Relaxed crystal structures

CaFeAlGe2 (P3m1), relaxed in r2SCAN:
{"group": "P3m1", "cell": {"a": 4.083, "c": 7.222}, "sites": [["Ca", "1a", 0, 0, 0], ["Ge", "1b", "1/3", "2/3", 0.2663], ["Al", "1b", "1/3", "2/3", 0.614], ["Ge", "1c", "2/3", "1/3", 0.7314], ["Fe", "1c", "2/3", "1/3", 0.3833]]}

FeGe4As (P3m1), relaxed in r2SCAN:
{"group": "P3m1", "cell": {"a": 3.999, "c": 9.793}, "sites": [["Fe", "1a", 0, 0, 0], ["Ge", "1a", 0, 0, 0.2522], ["Ge", "1b", "1/3", "2/3", 0.3391], ["Ge", "1b", "1/3", "2/3", 0.5907], ["Ge", "1c", "2/3", "1/3", 0.6747], ["As", "1c", "2/3", "1/3", 0.9246]]}

Cr3Ge2Te4 (Cm), relaxed in r2SCAN:
{"group": "Cm", "cell": {"a": 9.884, "b": 5.782, "c": 9.35, "beta": 117.12}, "sites": [["Cr", "2a", 0, 0, 0], ["Cr", "4b", 0.2407, 0.2502, 0.0176], ["Ge", "2a", 0.2633, 0, 0.2574], ["Ge", "2a", 0.6789, 0, 0.7391], ["Te", "2a", 0.0632, 0, 0.7486], ["Te", "2a", 0.3517, 0, 0.559], ["Te", "2a", 0.4737, 0, 0.9798], ["Te", "2a", 0.945, 0, 0.2613]]}

LaFeGe (P-6m2), relaxed in r2SCAN:
{"group": "P-6m2", "cell": {"a": 4.268, "c": 4.371}, "sites": [["La", "1a", 0, 0, 0], ["Fe", "1d", "1/3", "2/3", 0.5], ["Ge", "1f", "2/3", "1/3", 0.5]]}

Li2FeGe (F-43m), relaxed in r2SCAN:
{"group": "F-43m", "cell": {"a": 5.977}, "sites": [["Ge", "4a", 0, 0, 0], ["Fe", "4c", 0.25, 0.25, 0.25], ["Li", "4b", 0.5, 0.5, 0.5], ["Li", "4d", 0.75, 0.75, 0.75]]}

LiFeGe (F-43m), relaxed in r2SCAN:
{"group": "F-43m", "cell": {"a": 5.81}, "sites": [["Ge", "4a", 0, 0, 0], ["Fe", "4c", 0.25, 0.25, 0.25], ["Li", "4d", 0.75, 0.75, 0.75]]}

FeRhGe (P-62m), relaxed in r2SCAN:
{"group": "P-62m", "cell": {"a": 6.449, "c": 3.53}, "sites": [["Fe", "3g", 0.5956, 0, 0.5], ["Rh", "3f", 0.2652, 0, 0], ["Ge", "2c", "1/3", "2/3", 0], ["Ge", "1b", 0, 0, 0.5]]}

YFeZnGe2 (P3m1), relaxed in r2SCAN:
{"group": "P3m1", "cell": {"a": 4.114, "c": 6.712}, "sites": [["Y", "1a", 0, 0, 0], ["Ge", "1b", "1/3", "2/3", 0.2701], ["Zn", "1b", "1/3", "2/3", 0.6428], ["Ge", "1c", "2/3", "1/3", 0.7451], ["Fe", "1c", "2/3", "1/3", 0.3792]]}

LiFeGe (P21/m), relaxed in r2SCAN:
{"group": "P2_1/m", "cell": {"a": 4.071, "b": 2.944, "c": 7.287, "beta": 92.01}, "sites": [["Li", "2e", 0.2406, 0.25, 0.3818], ["Fe", "2e", 0.7755, 0.25, 0.9583], ["Ge", "2e", 0.2657, 0.25, 0.7575]]}

NaFeGe (Pmmn), relaxed in r2SCAN:
{"group": "Pmmn", "origin": 2, "cell": {"a": 3.991, "b": 4.108, "c": 7.048}, "sites": [["Na", "2a", 0.25, 0.25, 0.1466], ["Fe", "2b", 0.25, 0.75, 0.5064], ["Ge", "2a", 0.25, 0.25, 0.6941]]}
